Relaxed structures: Pm-3m ZrRu(100) on P42/mbc PdSe(001)

13 cells of ZrRu(100) on 1 of PdSe(001), with [02-3] along [100]; the film is strained by −0.7% and −0.7% in the plane and +0.4% along its normal. The learned potential PET-MAD placed the film on the substrate, for up to three pairs of terminations. DFT then relaxed up to 6 Å on each side of the interface, with the rest of the substrate held and the rest of the film rigid, and the same atoms of each slab alone.

The strained slab of Pm-3m ZrRu(100) alone (52 Ru and 52 Zr atoms), relaxed in r2SCAN+rVV10:
104
Lattice="11.6486 0 0 0 11.6486 0 0 0 25.6" pbc="T T F"
Ru 3.773 0.514 7.253
Ru 10.945 1.402 7.252
Ru 6.455 2.295 7.251
Ru 1.976 3.204 7.253
Ru 9.151 4.096 7.253
Ru 4.659 4.989 7.253
Ru 0.198 5.891 7.252
Ru 7.35 6.791 7.251
Ru 2.873 7.675 7.254
Ru 10.044 8.576 7.253
Ru 5.567 9.472 7.253
Ru 1.083 10.367 7.253
Ru 8.251 11.262 7.252
Zr 8.699 1.855 8.549
Zr 6.906 4.544 8.544
Zr 9.596 6.336 8.548
Zr 3.324 9.918 8.548
Zr 6.012 0.062 8.557
Zr 1.533 0.96 8.554
Zr 4.221 2.752 8.555
Zr 11.389 3.648 8.553
Zr 2.426 5.439 8.563
Zr 5.116 7.232 8.554
Zr 0.635 8.128 8.557
Zr 7.805 9.023 8.558
Zr 10.492 10.819 8.555
Ru 3.772 0.512 10.296
Ru 10.94 1.409 10.296
Ru 6.46 2.304 10.295
Ru 1.98 3.2 10.298
Ru 9.148 4.096 10.291
Ru 4.668 4.992 10.296
Ru 0.187 5.889 10.298
Ru 7.356 6.784 10.294
Ru 2.876 7.68 10.298
Ru 10.044 8.577 10.297
Ru 5.564 9.472 10.297
Ru 1.083 10.369 10.296
Ru 8.252 11.265 10.298
Zr 6.012 0.065 11.84
Zr 1.532 0.961 11.838
Zr 8.7 1.858 11.836
Zr 4.221 2.753 11.839
Zr 11.387 3.649 11.838
Zr 6.909 4.545 11.833
Zr 2.428 5.441 11.843
Zr 9.596 6.337 11.836
Zr 5.117 7.233 11.839
Zr 0.636 8.13 11.84
Zr 7.804 9.025 11.84
Zr 3.324 9.921 11.837
Zr 10.492 10.818 11.839
Ru 3.772 0.513 13.5
Ru 10.941 1.409 13.5
Ru 6.46 2.305 13.5
Ru 1.98 3.201 13.5
Ru 9.148 4.097 13.5
Ru 4.668 4.993 13.5
Ru 0.188 5.889 13.5
Ru 7.356 6.785 13.5
Ru 2.876 7.681 13.5
Ru 10.044 8.577 13.5
Ru 5.564 9.473 13.5
Ru 1.084 10.369 13.5
Ru 8.252 11.265 13.5
Zr 6.016 0.061 15.132
Zr 1.536 0.957 15.132
Zr 8.704 1.853 15.132
Zr 4.224 2.749 15.132
Zr 11.392 3.645 15.132
Zr 6.912 4.541 15.132
Zr 2.432 5.437 15.132
Zr 9.6 6.333 15.132
Zr 5.12 7.229 15.132
Zr 0.64 8.125 15.132
Zr 7.808 9.021 15.132
Zr 3.328 9.917 15.132
Zr 10.496 10.813 15.132
Ru 3.772 0.516 16.822
Ru 10.941 1.412 16.822
Ru 6.46 2.308 16.822
Ru 1.98 3.204 16.822
Ru 9.149 4.1 16.822
Ru 4.668 4.996 16.822
Ru 0.188 5.892 16.822
Ru 7.356 6.788 16.822
Ru 2.876 7.684 16.822
Ru 10.045 8.58 16.822
Ru 5.564 9.476 16.822
Ru 1.084 10.373 16.822
Ru 8.252 11.268 16.822
Zr 6.015 0.061 18.405
Zr 1.535 0.957 18.405
Zr 8.703 1.853 18.405
Zr 4.223 2.749 18.405
Zr 11.391 3.645 18.405
Zr 6.911 4.541 18.405
Zr 2.431 5.437 18.405
Zr 9.599 6.333 18.405
Zr 5.119 7.229 18.405
Zr 0.639 8.125 18.405
Zr 7.807 9.021 18.405
Zr 3.327 9.917 18.405
Zr 10.495 10.813 18.405
